Relaxed structures from a DFT study of these cases:
- Hf on In's site near the interface of amorphous Al2O3 on amorphous In3GaZn2O8
- Hf on In's site with added H near the interface of amorphous Al2O3 on amorphous In3GaZn2O8

They can include metastable forms and reference structures, such as a clean host or a free molecule. Learned potentials proposed many of the starting structures, and made any amorphous part.

A periodic cell (Al52Ga10HHfIn29O158Zn20, charge +2), relaxed in HSE06:
271
Lattice="11 0 0 0 11 0 0 0 26.1985" pbc="T T T"
O 0.305 10.055 0.208
O 7.51 9.463 0.255
In 8.247 3.521 0.381
In 2.564 3.763 0.649
O 5.532 7.164 0.611
Zn 6.89 0.214 0.826
Zn 3.571 0.358 0.757
O 9.205 5.187 1.029
Ga 5.727 5.286 1.048
In 3.463 7.463 1.076
O 1.306 7.708 1.149
In 9.354 9.094 1.078
O 5.976 3.2 1.165
O 3.854 5.223 1.416
In 0.067 6.021 1.393
Zn 0.043 2.448 1.602
O 9.175 2.277 1.729
O 3.245 9.687 1.726
O 3.292 2.045 1.931
Zn 1.309 9.705 1.943
O 1.026 4.004 2.28
O 9.391 7.519 2.437
O 5.822 0.13 2.478
O 0.846 0.803 2.546
O 8.81 10.521 2.573
Zn 8.425 5.748 2.711
In 5.333 2.149 2.805
O 6.482 5.666 2.795
O 3.918 7.285 3.134
Ga 10.295 0.131 3.446
Zn 4.13 5.21 3.407
Ga 2.321 1.525 3.46
Zn 8.837 2.748 3.543
In 4.277 9.489 3.52
O 0.51 6.524 3.615
O 0.196 9.466 3.63
O 7.132 1.981 3.988
O 9.392 4.531 4.036
Ga 10.159 7.766 4.129
O 4.692 3.535 4.234
Zn 2.268 7.121 4.18
O 6.104 8.936 4.244
In 7.241 10.701 4.171
O 3.485 0.348 4.317
In 0.606 4.461 4.309
O 10.022 1.5 4.595
In 6.409 6.916 4.615
O 2.644 5.315 4.83
O 1.742 2.577 4.864
O 8.515 7.171 5.067
O 2.884 8.715 5.134
Zn 1.139 9.536 5.353
O 8.781 10.195 5.629
In 6.312 2.896 5.666
O 6.807 5.027 5.754
O 10.828 8.144 5.928
O 6.281 0.476 5.995
Zn 4.294 0.482 6.076
In 3.15 3.814 6.059
In 8.929 5.046 6.061
O 0.062 4.869 6.294
O 5.241 7.037 6.403
In 9.175 1.092 6.461
Zn 1.221 1.581 6.526
O 4.508 2.376 6.63
O 8.153 2.992 6.754
In 8.852 8.453 6.875
O 1.34 10.639 6.882
Zn 0.362 6.595 7.036
In 3.791 8.278 6.955
Zn 5.857 5.505 7.409
O 10.677 1.862 7.57
O 2.141 2.916 7.693
O 9.358 6.484 7.683
O 4.328 10.16 7.684
O 1.871 7.772 7.895
In 6.453 10.835 7.998
O 4.231 4.767 8.237
O 7.3 8.895 8.197
Ga 0.989 9.497 8.238
O 8.376 0.622 8.363
In 3.996 2.63 8.716
O 5.973 1.815 8.834
O 10.242 9.199 8.849
In 7.822 2.809 8.86
O 6.878 4.872 9.033
In 0.423 3.028 9.063
Zn 8.69 5.625 9.276
O 9.517 3.864 9.679
O 3.25 1.083 9.943
Zn 2.103 7.483 9.856
O 1.874 9.617 9.872
In 3.991 10.13 9.892
O 4.729 8.062 9.973
In 9.346 0.094 10.086
In 4.982 5.155 10.168
In 6.77 8.49 10.182
O 6.076 10.497 10.25
O 10.891 1.369 10.421
O 1.856 3.708 10.391
Ga 10.096 8.058 10.368
O 8.426 7.194 10.508
O 0.404 6.841 10.614
Zn 1.533 0.452 10.679
O 8.036 1.67 10.84
O 4.672 3.194 10.766
Zn 6.031 1.545 10.857
O 3.101 6.378 11.071
O 9.778 9.517 11.527
Ga 3.024 2.734 11.564
In 9.366 2.881 11.803
In 1.429 5.261 11.832
O 5.844 6.091 11.8
Hf 4.456 7.539 12.12
O 3.719 9.586 12.075
Zn 7.825 6.265 12.223
O 2.133 1.292 12.347
O 10.913 3.958 12.467
O 6.255 8.601 12.473
O 8.06 4.399 12.629
O 5.399 1.259 12.691
O 2.975 4.102 12.809
Zn 5.497 10.38 12.791
H 5.608 4.122 13.087
Ga 9.906 8.949 13.304
O 10.047 1.426 13.371
O 8.652 7.563 13.501
Ga 0.875 1.44 13.645
O 0.626 8.352 13.698
In 2.436 9.47 13.67
O 3.608 7.555 13.909
O 5.659 3.88 14.026
O 0.964 5.652 14.005
Ga 5.974 1.978 14.221
Al 0.028 4.205 14.188
Al 7.795 4.174 14.337
Zn 3.652 4.406 14.475
In 7.103 8.49 14.537
O 7.709 2.422 14.624
O 1.316 10.935 14.604
O 6.325 10.412 14.659
O 1.002 2.876 14.782
O 9.41 9.903 14.825
Al 0.744 7.072 14.933
O 9.505 4.528 15.039
In 9.192 1.046 15.261
O 7.298 5.618 15.342
O 3.063 9.345 15.682
O 10.226 7.243 15.848
Al 3.669 7.611 15.818
O 5.261 1.567 15.909
O 4.063 5.75 15.876
O 5.649 7.65 15.896
Al 8.963 6.002 15.995
O 1.954 6.878 16.159
Al 6.149 0.034 16.295
O 3.037 3.534 16.293
Al 9.77 8.94 16.311
Al 1.844 10.499 16.298
Al 5.78 5.828 16.372
Al 1.233 2.629 16.568
O 8.09 8.38 16.588
O 10.402 2.067 16.704
Al 2.354 5.202 16.726
O 7.831 0.365 16.788
O 2.09 1.129 16.879
O 0.286 9.705 16.935
Al 4.543 2.837 16.984
O 0.657 4.329 17.024
O 5.757 4.141 17.155
Al 9.783 3.573 17.428
O 5.496 9.808 17.364
O 8.887 5.145 17.533
Al 6.543 8.242 17.476
O 8.048 2.866 17.838
O 3.862 7.729 17.842
O 6.606 6.38 17.94
Al 7.261 4.435 18.108
O 2.596 10.226 18.182
Al 4.097 9.379 18.344
Al 7.909 1.208 18.352
O 4.205 2.016 18.466
O 2.538 5.312 18.462
Al 2.533 1.109 18.725
Al 0.83 9.609 18.677
O 1.423 2.58 18.757
Al 2.718 6.969 18.962
Al 1.101 4.379 19.115
O 6.453 0.594 19.152
O 10.205 3.494 19.199
O 1.324 7.992 19.156
O 6.802 8.529 19.227
O 9.334 0.871 19.349
O 10.15 9.095 19.271
O 0.812 0.216 19.533
Al 10.885 1.845 19.528
O 0.022 5.755 19.452
Al 7.191 6.798 19.69
O 7.477 4.753 19.857
Al 10.649 7.44 19.912
Al 5.066 1.54 19.982
Al 9.415 5.049 19.966
O 8.905 6.815 20.015
O 4.513 9.364 20.129
Al 6.356 9.986 20.291
Al 9.458 10.347 20.261
O 3.341 0.875 20.397
O 3.421 6.785 20.558
O 1.828 4.313 20.899
O 5.911 6.398 20.871
O 5.889 2.846 20.971
O 7.95 10.214 21.059
O 0.444 1.907 21.253
Al 6.101 4.647 21.336
Al 4.808 7.772 21.307
O 5.554 0.375 21.385
Al 0.939 0.194 21.462
O 2.053 9.826 21.541
Al 3.773 10.477 21.487
O 9.803 4.647 21.641
O 0.122 7.438 21.623
Al 2.92 5.506 21.655
O 10.393 10.415 21.725
O 6.143 8.807 21.95
Al 1.349 3.103 22.091
O 4.334 4.58 22.224
Al 6.478 1.695 22.309
Al 1.665 8.162 22.392
Al 0.076 5.769 22.531
O 3.596 8.29 22.577
O 8.135 2.297 22.7
Al 7.524 9.59 22.653
O 7.147 4.856 22.838
O 1.855 6.314 22.801
O 2.729 2.417 23.014
Al 8.784 4.095 22.982
O 0.608 4.054 23.326
O 3.951 10.925 23.292
O 0.98 0.418 23.42
Al 10.415 10.004 23.423
Al 4.111 3.395 23.526
O 8.941 8.909 23.468
O 7.002 0.092 23.569
O 5.55 2.376 23.698
O 9.789 5.899 23.773
Al 2.611 0.856 23.872
O 0.699 8.806 23.861
O 4.968 6.455 24.079
Al 6.506 5.764 24.24
Al 4.095 7.916 24.208
Al 8.491 1.486 24.261
Al 5.378 10.814 24.348
Al 9.204 7.387 24.416
O 9.796 0.32 24.558
O 9.31 3.366 24.605
O 7.509 7.118 24.837
O 5.336 9.107 24.81
Al 0.045 3.829 24.955
O 3.98 3.381 25.31
O 2.767 8.044 25.345
Al 0.488 0.593 25.354
O 2.303 0.604 25.544
Al 5.659 2.583 25.605
O 6.556 4.614 25.591
Al 0.965 8.405 25.623
O 7.428 1.789 25.663
O 5.162 0.757 25.845
O 10.209 7.766 25.812
Al 6.494 8.208 25.808
O 0.415 2.313 25.852
O 0.985 4.92 25.976
